Relaxed structures from a DFT study of an O vacancy near the interface of Al2O3 on GaN(0001)

They can include metastable forms and reference structures, such as a clean host or a free molecule. Learned potentials proposed many of the starting structures, and made any amorphous part.

A periodic cell (Al104Ga150H8N150O157), relaxed in HSE06:
569
Lattice="11.037 11.47 0 -11.92 11.47 0 -0.3313 -0.3754 23.6772" pbc="T T T"
N -3.624 5.491 0.048
N 0.793 10.087 0.049
N -4.058 16.974 0.047
N 0.356 21.563 0.038
N 2.532 4.008 0.07
N -0.524 4.776 0.106
N -3.176 13.934 0.126
N 8.293 13.921 0.12
N 2.081 15.475 0.085
N -0.965 16.261 0.133
N 0.338 1.689 0.195
N 4.748 6.27 0.182
N -4.521 8.558 0.154
N 6.963 8.557 0.157
N -7.573 9.369 0.189
N 3.903 9.364 0.189
N -5.381 11.648 0.241
N 6.094 11.64 0.239
N -0.107 13.16 0.203
N 4.302 17.739 0.174
N 1.681 7.063 0.26
N -1.443 7.833 0.28
N -2.329 10.896 0.291
N 9.158 10.891 0.281
N 1.242 18.536 0.259
N -1.872 19.307 0.291
Ga -8.931 10.633 0.743
Ga 2.542 10.624 0.748
Ga -6.758 12.96 0.677
Ga 4.713 12.95 0.677
Ga -9.761 13.672 0.698
Ga 1.715 13.664 0.708
Ga -4.563 15.215 0.682
Ga 6.907 15.204 0.678
Ga -1.005 3.011 0.765
Ga 1.22 5.241 0.788
Ga -1.898 6.001 0.785
Ga -4.924 6.752 0.771
Ga 3.475 7.576 0.824
Ga 0.331 8.353 0.83
Ga -5.81 9.833 0.83
Ga 5.665 9.827 0.829
Ga -0.516 11.337 0.802
Ga -1.442 14.483 0.782
Ga -7.61 15.942 0.754
Ga 3.868 15.94 0.753
Ga 0.784 16.717 0.808
Ga -2.343 17.48 0.807
Ga -5.364 18.224 0.778
Ga 3.039 19.048 0.823
Ga -0.098 19.833 0.835
Ga -0.952 22.811 0.798
Ga -2.795 9.084 0.88
Ga 8.686 9.087 0.883
Ga -3.62 12.207 0.86
Ga 7.856 12.197 0.854
N 2.113 2.206 2.671
N -0.978 2.974 2.719
N 4.306 4.494 2.717
N 1.226 5.264 2.736
N -1.867 6.016 2.744
N -4.95 6.79 2.732
N 6.53 6.791 2.737
N -8.937 10.627 2.709
N 2.538 10.624 2.713
N -0.527 11.377 2.745
N -6.735 12.917 2.668
N 4.74 12.913 2.668
N 1.669 13.675 2.679
N -1.418 14.447 2.731
N -4.523 15.204 2.682
N 6.95 15.199 2.677
N 3.863 15.963 2.716
N 0.786 16.737 2.749
N -0.966 22.847 2.74
N 3.435 7.566 2.76
N 0.349 8.332 2.767
N -2.758 9.094 2.806
N 8.723 9.094 2.807
N -5.832 9.86 2.767
N 5.646 9.856 2.766
N -3.633 12.167 2.786
N 7.845 12.162 2.78
N -2.307 17.49 2.757
N 2.995 19.038 2.759
N -0.088 19.805 2.77
Ga -8.488 12.411 3.342
Ga 2.988 12.407 3.345
Ga -6.28 14.69 3.335
Ga 5.195 14.687 3.333
Ga 0.353 1.702 3.355
Ga 2.547 3.981 3.358
Ga -0.538 4.752 3.379
Ga -3.638 5.501 3.354
Ga 4.761 6.277 3.359
Ga 1.668 7.044 3.389
Ga -1.424 7.803 3.385
Ga -4.523 8.571 3.405
Ga 6.956 8.572 3.406
Ga -7.61 9.362 3.374
Ga 3.867 9.359 3.374
Ga 0.792 10.112 3.401
Ga -2.301 10.886 3.4
Ga 9.18 10.886 3.397
Ga -5.413 11.659 3.371
Ga 6.064 11.657 3.368
Ga -0.089 13.169 3.364
Ga -3.194 13.959 3.378
Ga 8.284 13.956 3.366
Ga 2.106 15.448 3.364
Ga -0.978 16.224 3.392
Ga -4.079 16.973 3.365
Ga 4.32 17.746 3.358
Ga 1.231 18.518 3.396
Ga -1.861 19.277 3.391
Ga 0.355 21.586 3.401
N 0.348 1.694 5.314
N 2.54 3.985 5.319
N -0.537 4.75 5.335
N -3.632 5.517 5.309
N 4.759 6.291 5.314
N 1.663 7.043 5.339
N -1.418 7.808 5.338
N -4.514 8.589 5.349
N 6.967 8.589 5.348
N -7.612 9.357 5.326
N 3.865 9.357 5.325
N 0.782 10.106 5.346
N -2.296 10.882 5.35
N 9.185 10.881 5.344
N -5.403 11.653 5.321
N 6.075 11.653 5.317
N -8.496 12.407 5.304
N 2.98 12.407 5.305
N -0.095 13.163 5.322
N -3.181 13.941 5.335
N 8.297 13.941 5.323
N -6.277 14.696 5.297
N 5.199 14.694 5.294
N 2.096 15.453 5.323
N -0.978 16.22 5.346
N -4.071 16.988 5.317
N 4.316 17.76 5.313
N 1.222 18.513 5.344
N -1.858 19.278 5.342
N 0.343 21.576 5.345
Ga 4.315 4.501 5.926
Ga -4.949 6.795 5.948
Ga 3.43 7.567 5.95
Ga -6.734 12.919 5.949
Ga 4.742 12.918 5.947
Ga 6.963 15.208 5.946
Ga 3.872 15.97 5.926
Ga -0.088 -0.083 5.987
Ga 2.104 2.203 5.971
Ga -0.971 2.964 5.97
Ga 1.223 5.261 5.982
Ga -1.869 6.023 5.959
Ga 6.53 6.797 5.951
Ga -8.047 7.567 5.952
Ga 0.343 8.32 5.984
Ga -2.735 9.092 5.973
Ga 8.745 9.093 5.973
Ga -5.845 9.872 5.961
Ga 5.634 9.87 5.956
Ga -8.934 10.63 5.973
Ga 2.542 10.63 5.974
Ga -0.531 11.386 5.994
Ga -3.634 12.151 5.967
Ga 7.847 12.153 5.957
Ga 1.661 13.671 5.977
Ga -1.412 14.433 5.983
Ga -4.515 15.209 5.956
Ga 0.782 16.731 5.989
Ga -2.31 17.495 5.969
Ga -0.097 19.792 5.987
N 2.096 2.201 7.933
N -0.962 2.954 7.931
N -4.068 3.74 7.896
N 4.314 4.513 7.871
N -1.873 6.021 7.911
N -4.941 6.815 7.894
N 6.541 6.816 7.896
N -8.054 7.573 7.902
N 3.425 7.575 7.9
N 0.347 8.313 7.939
N -2.717 9.092 7.924
N -5.849 9.885 7.91
N 5.632 9.882 7.902
N -8.947 10.628 7.923
N 2.529 10.63 7.922
N -11.994 11.375 7.943
N -3.632 12.14 7.923
N 7.854 12.142 7.909
N -6.745 12.922 7.897
N 4.73 12.921 7.894
N 1.652 13.67 7.938
N -1.402 14.422 7.945
N -4.509 15.212 7.907
N 3.868 15.981 7.871
N -2.314 17.492 7.92
N -0.096 19.784 7.941
N -3.155 20.562 7.924
N 1.216 5.262 7.954
N -0.518 11.375 7.952
N 0.773 16.73 7.961
Ga -2.742 2.456 8.532
Ga 2.571 3.983 8.535
Ga -3.638 5.527 8.549
Ga -6.713 6.299 8.486
Ga 4.769 6.303 8.487
Ga -4.504 8.618 8.513
Ga 6.978 8.619 8.513
Ga -7.617 9.362 8.539
Ga 3.863 9.368 8.534
Ga 6.073 11.674 8.543
Ga -3.184 13.924 8.541
Ga -6.288 14.704 8.507
Ga 5.191 14.704 8.5
Ga 2.127 15.448 8.543
Ga 0.344 1.671 8.615
Ga -0.574 4.749 8.569
Ga 1.677 7.056 8.571
Ga -1.415 7.789 8.575
Ga -10.69 10.085 8.61
Ga 0.789 10.083 8.612
Ga -2.286 10.88 8.579
Ga 9.194 10.882 8.572
Ga -5.414 11.675 8.565
Ga -8.497 12.4 8.576
Ga 2.978 12.401 8.583
Ga -0.094 13.138 8.633
Ga -1.017 16.219 8.58
Ga -4.079 17.001 8.559
Ga 1.233 18.526 8.573
Ga -1.855 19.26 8.584
N -6.699 6.317 10.411
N 4.785 6.326 10.411
N -4.494 8.671 10.447
N 6.991 8.674 10.446
N -6.292 14.724 10.436
N 5.188 14.725 10.428
N -2.737 2.463 10.469
N 2.602 3.982 10.497
N -0.602 4.746 10.544
N -3.667 5.533 10.511
N -1.41 7.755 10.528
N -7.628 9.372 10.48
N 3.854 9.385 10.473
N -2.263 10.888 10.528
N 9.22 10.891 10.52
N -5.446 11.726 10.521
N 6.055 11.724 10.486
N -8.521 12.393 10.531
N 2.955 12.397 10.54
N -3.181 13.928 10.477
N 2.155 15.446 10.504
N -4.109 17.007 10.524
N -1.851 19.227 10.539
N 0.338 1.639 10.608
N 1.702 7.028 10.559
N -10.677 10.021 10.576
N 0.802 10.017 10.579
N -0.097 13.104 10.634
N -1.047 16.216 10.556
N 1.254 18.5 10.558
Ga -4.089 3.72 11.047
Ga 1.222 5.216 11.003
Ga -4.529 15.191 11.047
Ga 0.78 16.688 11.003
Ga -1.004 2.934 11.136
Ga 4.379 4.564 11.067
Ga -4.968 6.87 11.058
Ga 6.513 6.881 11.074
Ga -7.991 7.583 11.083
Ga 3.495 7.599 11.075
Ga -2.706 9.109 11.084
Ga 8.776 9.117 11.089
Ga -5.854 9.923 11.068
Ga 5.633 9.934 11.052
Ga -1.447 14.4 11.145
Ga 3.932 16.024 11.067
Ga 2.117 2.213 11.165
Ga -1.944 6.022 11.25
Ga 0.338 8.232 11.244
Ga -8.94 10.61 11.204
Ga 2.537 10.614 11.212
Ga -3.642 12.146 11.172
Ga 7.843 12.15 11.161
Ga -6.792 13.003 11.182
Ga 4.713 12.985 11.152
Ga 1.681 13.686 11.209
Ga -11.987 11.277 11.289
Ga -0.509 11.266 11.301
Ga -2.387 17.495 11.27
Ga -0.103 19.709 11.25
H -3.601 12.108 12.712
H 7.888 12.121 12.702
O 1.079 5.012 12.834
O -4.898 7.379 12.826
O 6.595 7.419 12.835
O 0.654 16.512 12.837
O -7.6 7.488 12.886
O 3.915 7.552 12.872
O -2.405 8.955 12.914
O -6.163 9.98 12.884
O 5.338 10.047 12.866
O 4.388 13.35 12.939
O -4.607 14.833 12.87
O 6.875 14.836 12.87
O 4.308 16.218 12.919
O -7.124 16.276 12.911
O -2.829 20.455 12.921
O 1.845 2.424 12.999
O -7.201 13.475 12.957
O 1.401 13.946 13.05
O -1.072 3.002 13.081
O -2.447 6.133 13.111
O 0.22 7.831 13.145
O -0.245 10.69 13.101
O -8.917 10.831 13.088
O 2.548 10.827 13.099
O -1.528 14.481 13.082
O -2.885 17.623 13.133
O -0.679 22.205 13.093
O -0.207 19.337 13.163
Al -3.345 7.671 13.65
Al 5.155 14.748 13.741
Al -3.763 19.167 13.66
Al 0.551 3.546 13.768
Al -6.191 8.365 13.801
Al 5.313 8.443 13.8
Al -6.304 14.805 13.75
Al 0.063 15.072 13.788
Al -2.75 2.907 13.881
Al 4.078 6.115 13.885
Al 0.852 6.371 13.933
Al 4.168 10.963 13.93
Al -3.199 14.375 13.894
Al 3.581 17.521 13.915
Al 0.396 17.859 13.939
Al -7.325 10.868 13.964
Al -0.905 9.19 14.057
Al -1.335 20.701 14.067
Al 1.132 11.075 14.335
Al -10.339 11.158 14.304
Al -8.984 13.848 14.425
Al 2.371 13.854 14.551
O 2.47 6.192 14.701
O -3.249 12.798 14.749
O -4.523 8.616 14.844
O 6.989 8.649 14.847
O 8.222 12.814 14.758
O -0.731 16.713 14.826
O 1.984 17.669 14.768
O -0.277 5.272 14.861
Al -2.12 5.727 14.861
Al -2.583 17.225 14.912
O -6.384 6.836 15.047
O -7.228 9.398 14.987
O 4.287 9.479 14.965
O -6.369 11.938 14.99
O 5.106 11.971 15.029
O 3.667 15.034 14.999
O -7.759 15.06 14.996
O 5.084 6.907 15.069
O -1.862 7.609 15.078
O -2.266 19.113 15.101
O 0.451 0.801 15.197
O -2.51 4.039 15.168
O 0.674 9.542 15.239
O -2.049 10.23 15.211
O 9.471 10.288 15.225
O -8.836 12.206 15.191
O -0.008 12.206 15.201
O 2.62 12.199 15.217
O -5.236 14.448 15.214
O 6.215 14.464 15.225
O -2.944 15.506 15.177
O 0.28 21.115 15.229
O 1.436 3.135 15.297
Al -1.768 11.953 15.373
Al 9.737 12.02 15.375
O 0.885 14.597 15.365
Al -4.887 12.648 15.581
Al 6.597 12.662 15.598
O -3.915 5.966 15.69
O -4.397 17.427 15.656
Al -3.549 9.66 15.919
Al 7.993 9.659 15.932
Al -4.992 7.319 16.12
Al 6.52 7.353 16.121
Al -4.013 4.24 16.285
Al -4.457 15.704 16.289
Al 2.522 6.539 16.431
Al -7.41 12.317 16.491
Al 4.076 12.323 16.508
Al 1.967 17.953 16.52
Al 0.681 2.067 16.622
O -4.221 11.113 16.55
O 7.262 11.099 16.551
Al 0.177 13.42 16.644
Al -0.617 16.518 16.629
Al -0.093 5.221 16.659
O 0.793 6.746 16.718
Al -7.421 9.15 16.678
Al 4.122 9.206 16.653
Al -7.594 15.43 16.723
Al 3.907 15.426 16.724
O -1.118 1.595 16.787
O 2.688 8.232 16.819
O -1.592 12.901 16.839
Al -1.935 7.633 16.929
O -8.913 8.215 16.85
Al 0.944 8.844 16.859
O 0.302 17.928 16.924
Al 0.541 20.607 16.889
O -2.197 17.303 16.952
Al -2.285 19.087 17.019
O -1.692 5.887 17.063
O -3.548 8.307 17.083
O 7.994 8.295 17.073
O -5.771 12.912 17.191
O 5.73 12.925 17.216
O -6.169 8.034 17.349
O -8.104 13.836 17.297
O 3.38 13.835 17.287
O 3.195 5.224 17.38
O 5.368 8.095 17.357
O -6.011 15.991 17.36
O 5.481 15.99 17.368
O 2.796 16.681 17.413
O -1.137 20.378 17.434
O 0.174 3.71 17.496
O -0.777 8.838 17.47
O -7.495 10.756 17.453
O 4.006 10.777 17.482
O -0.482 15.008 17.511
O -2.96 3.837 17.761
O -3.415 15.3 17.768
Al -1.97 2.444 18.028
Al -2.343 13.946 18.015
Al 6.696 11.815 18.071
Al -4.77 11.851 18.074
O -10.435 12.915 18.145
O 1.088 12.86 18.115
O 1.5 9.775 18.437
O -9.919 9.881 18.472
O 8.06 12.625 18.738
O -3.422 12.674 18.748
Al -2.86 16.839 18.694
Al -2.42 5.322 18.755
Al -8.572 13.811 19.003
Al 2.824 13.778 18.962
O -2.216 18.7 18.993
Al -6.41 7.677 19.073
Al 5.066 7.694 19.061
Al -1.172 9.381 19.121
Al -1.638 20.783 19.114
O -5.564 10.801 19.244
Al 1.112 11.409 19.166
Al -10.384 11.477 19.204
Al -6.027 16.12 19.187
Al 5.429 16.094 19.199
O 5.918 10.789 19.266
O -0.624 11.074 19.288
O 1.676 15.151 19.343
O -1.068 22.504 19.302
Al 0.351 3.454 19.357
O 2.182 3.689 19.389
Al 2.908 5.353 19.375
O -6.835 6.01 19.427
O 4.636 6.02 19.388
O 1.625 6.647 19.42
O -7.734 8.821 19.412
O 3.736 8.819 19.438
O -2.784 10.148 19.381
O 8.694 10.119 19.373
Al -7.384 10.659 19.355
Al 4.101 10.651 19.379
Al -0.144 14.955 19.395
O -1.214 16.444 19.44
Al 2.484 16.787 19.38
O -0.919 2.212 19.451
O -0.787 4.91 19.536
O -1.367 13.688 19.51
O 1.239 18.122 19.465
O -8.52 12.082 19.593
O 2.941 12.053 19.593
Al 1.501 19.929 19.646
O -3.97 5.151 19.733
Al 1.919 8.439 19.657
Al -2.064 12.001 19.689
Al 9.429 11.979 19.684
O -7.071 14.741 19.682
O 4.339 14.74 19.675
O -4.387 16.684 19.704
Al -0.291 6.679 19.845
Al -0.633 18.144 19.808
O -4.987 8.109 19.94
O 6.488 8.098 19.95
Al -4.357 9.695 19.872
Al 7.124 9.68 19.876
O 0.088 8.526 20.114
O -0.323 19.981 20.074
O -10.337 11.203 21.135
O 1.142 11.162 21.126
O 0.55 3.575 21.309
O 3.042 5.164 21.306
O -7.502 10.625 21.319
O 3.973 10.622 21.333
O 0.089 15.11 21.315
O 2.597 16.601 21.305
O -2.6 12.113 21.423
O 8.879 12.109 21.409
O -5.177 13.572 21.367
O 6.279 13.56 21.352
O 2.033 8.629 21.477
O -9.439 8.665 21.466
O -8.493 13.76 21.546
O -6.117 16.26 21.541
O -2.525 3.843 21.596
O -0.666 6.312 21.609
O -4.238 9.759 21.641
O 7.251 9.754 21.642
O 2.944 13.745 21.55
Al -6.666 14.424 21.569
Al 4.783 14.41 21.561
O -2.956 15.341 21.594
O 5.343 16.233 21.555
O -1.139 17.795 21.552
Al -3.893 5.114 21.667
O -3.481 6.906 21.739
O -6.657 7.643 21.742
Al -8.75 11.932 21.678
Al 2.706 11.917 21.68
Al -4.319 16.608 21.656
O -3.897 18.396 21.73
O -1.882 20.739 21.744
Al 2.246 3.647 21.848
O 4.829 7.643 21.753
O -1.456 9.277 21.774
Al 0.472 9.584 21.78
Al 0.041 21.075 21.767
Al -0.862 4.5 21.877
Al -4.852 8.069 21.893
Al 6.629 8.07 21.898
Al -3.567 13.617 21.919
Al 7.89 13.604 21.914
Al 1.788 15.111 21.873
Al -1.314 16.002 21.93
Al 4.474 5.903 22.003
Al -7.816 9.01 22.012
Al 3.655 8.999 22.009
Al 4.027 17.365 21.99
Al -1.86 7.521 22.118
Al -2.718 10.485 22.149
Al 8.771 10.481 22.139
Al -2.289 19.002 22.143
H -0.012 1.299 22.854
H 1.341 6.717 22.919
H -5.672 11.242 22.9
H 5.797 11.235 22.898
H -0.464 12.765 22.861
H 0.907 18.185 22.918
N -8.824 11.988 23.652
N 2.644 11.979 23.657
N -6.656 14.343 23.661
N 4.81 14.331 23.659
